Relaxed structures: PdSe2

In PdSe2, one Se atom in 16 was replaced by C or O. All runs used one cell of 24 atoms, in which the atoms and the lattice relaxed.

C substituting for Se in PdSe2 (Pa-3), 1 in 16, relaxed in r2SCAN (our DFT code):
{"group": "R3", "cell": {"a": 8.686, "c": 21.503}, "sites": [["C", "3a", 0, 0, 0.2002], ["Pd", "3a", 0, 0, 0.498], ["Pd", "3a", 0, 0, 0.9985], ["Pd", "9b", 0.0041, 0.5035, 0.9995], ["Pd", "9b", 0.1954, 0.3912, 0.8384], ["Se", "3a", 0, 0, 0.2908], ["Se", "3a", 0, 0, 0.699], ["Se", "3a", 0, 0, 0.808], ["Se", "9b", 0.0105, 0.2536, 0.5646], ["Se", "9b", 0.0187, 0.2584, 0.0643], ["Se", "9b", 0.0891, 0.6842, 0.1012], ["Se", "9b", 0.0902, 0.6842, 0.6005]]}

C substituting for Se in PdSe2 (Pa-3), 1 in 16, relaxed in PBEsol (our DFT code):
{"group": "R3", "cell": {"a": 8.549, "c": 21.293}, "sites": [["C", "3a", 0, 0, 0.1993], ["Pd", "3a", 0, 0, 0.4976], ["Pd", "3a", 0, 0, 0.9985], ["Pd", "9b", 0.0052, 0.5043, 0.9995], ["Pd", "9b", 0.1934, 0.3892, 0.838], ["Se", "3a", 0, 0, 0.292], ["Se", "3a", 0, 0, 0.698], ["Se", "3a", 0, 0, 0.8113], ["Se", "9b", 0.0043, 0.2505, 0.5638], ["Se", "9b", 0.0142, 0.256, 0.0639], ["Se", "9b", 0.0844, 0.6784, 0.1022], ["Se", "9b", 0.0873, 0.678, 0.6005]]}

C substituting for Se in PdSe2 (Pa-3), 1 in 16, relaxed in BEEF-vdW (VASP):
{"group": "R3", "cell": {"a": 8.832, "c": 21.864}, "sites": [["C", "3a", 0, 0, 0.2006], ["Pd", "3a", 0, 0, 0.498], ["Pd", "3a", 0, 0, 0.9982], ["Pd", "9b", 0.0028, 0.5028, 0.9995], ["Pd", "9b", 0.1962, 0.393, 0.8386], ["Se", "3a", 0, 0, 0.29], ["Se", "3a", 0, 0, 0.6997], ["Se", "3a", 0, 0, 0.8082], ["Se", "9b", 0.0111, 0.2536, 0.5646], ["Se", "9b", 0.0191, 0.2585, 0.0641], ["Se", "9b", 0.0893, 0.6847, 0.101], ["Se", "9b", 0.0899, 0.6845, 0.6005]]}

C substituting for Se in PdSe2 (Pa-3), 1 in 16, relaxed in HSE06 (our DFT code):
{"group": "R3", "cell": {"a": 8.622, "c": 21.507}, "sites": [["C", "3a", 0, 0, 0.2003], ["Pd", "3a", 0, 0, 0.4975], ["Pd", "3a", 0, 0, 0.9986], ["Pd", "9b", 0.0048, 0.5038, 0.9995], ["Pd", "9b", 0.1968, 0.8024, 0.8386], ["Se", "3a", 0, 0, 0.29], ["Se", "3a", 0, 0, 0.7003], ["Se", "3a", 0, 0, 0.8084], ["Se", "9b", 0.0107, 0.2523, 0.5649], ["Se", "9b", 0.0193, 0.2602, 0.0633], ["Se", "9b", 0.0898, 0.6852, 0.1011], ["Se", "9b", 0.091, 0.6861, 0.6008]]}

O substituting for Se in PdSe2 (Pa-3), 1 in 16, relaxed in r2SCAN (our DFT code):
{"group": "R3", "cell": {"a": 8.8, "c": 21.27}, "sites": [["O", "3a", 0, 0, 0.2186], ["Pd", "3a", 0, 0, 0.4989], ["Pd", "3a", 0, 0, 0.9995], ["Pd", "9b", 0.0027, 0.5018, 0.4994], ["Pd", "9b", 0.0028, 0.5019, 0.9983], ["Se", "3a", 0, 0, 0.2993], ["Se", "3a", 0, 0, 0.6918], ["Se", "3a", 0, 0, 0.802], ["Se", "9b", 0.0151, 0.2624, 0.5635], ["Se", "9b", 0.0182, 0.2559, 0.0665], ["Se", "9b", 0.0906, 0.6856, 0.1022], ["Se", "9b", 0.0941, 0.6858, 0.6]]}

O substituting for Se in PdSe2 (Pa-3), 1 in 16, relaxed in PBEsol (our DFT code):
{"group": "R3", "cell": {"a": 8.68, "c": 21.014}, "sites": [["O", "3a", 0, 0, 0.2157], ["Pd", "3a", 0, 0, 0.4989], ["Pd", "3a", 0, 0, 0.9995], ["Pd", "9b", 0.0013, 0.501, 0.4996], ["Pd", "9b", 0.0016, 0.501, 0.9989], ["Se", "3a", 0, 0, 0.2986], ["Se", "3a", 0, 0, 0.6908], ["Se", "3a", 0, 0, 0.805], ["Se", "9b", 0.0096, 0.2588, 0.5629], ["Se", "9b", 0.0134, 0.2546, 0.0654], ["Se", "9b", 0.0883, 0.6811, 0.1028], ["Se", "9b", 0.0909, 0.6813, 0.6009]]}

O substituting for Se in PdSe2 (Pa-3), 1 in 16, relaxed in BEEF-vdW (VASP):
{"group": "R3", "cell": {"a": 8.956, "c": 21.619}, "sites": [["O", "3a", 0, 0, 0.2176], ["Pd", "3a", 0, 0, 0.499], ["Pd", "3a", 0, 0, 0.9997], ["Pd", "9b", 0.0024, 0.5018, 0.4995], ["Pd", "9b", 0.0028, 0.5016, 0.9984], ["Se", "3a", 0, 0, 0.2984], ["Se", "3a", 0, 0, 0.6922], ["Se", "3a", 0, 0, 0.8023], ["Se", "9b", 0.0163, 0.2625, 0.5636], ["Se", "9b", 0.0189, 0.2569, 0.0664], ["Se", "9b", 0.0911, 0.6861, 0.1022], ["Se", "9b", 0.0945, 0.6864, 0.6002]]}

O substituting for Se in PdSe2 (Pa-3), 1 in 16, relaxed in HSE06 (our DFT code):
{"group": "R3", "cell": {"a": 8.779, "c": 21.152}, "sites": [["O", "3a", 0, 0, 0.2234], ["Pd", "3a", 0, 0, 0.4991], ["Pd", "3a", 0, 0, 0.9997], ["Pd", "9b", 0.003, 0.503, 0.9984], ["Pd", "9b", 0.0044, 0.5024, 0.499], ["Se", "3a", 0, 0, 0.303], ["Se", "3a", 0, 0, 0.6888], ["Se", "3a", 0, 0, 0.7979], ["Se", "9b", 0.0164, 0.2651, 0.5634], ["Se", "9b", 0.0185, 0.2551, 0.067], ["Se", "9b", 0.0902, 0.6875, 0.1026], ["Se", "9b", 0.0962, 0.6863, 0.599]]}
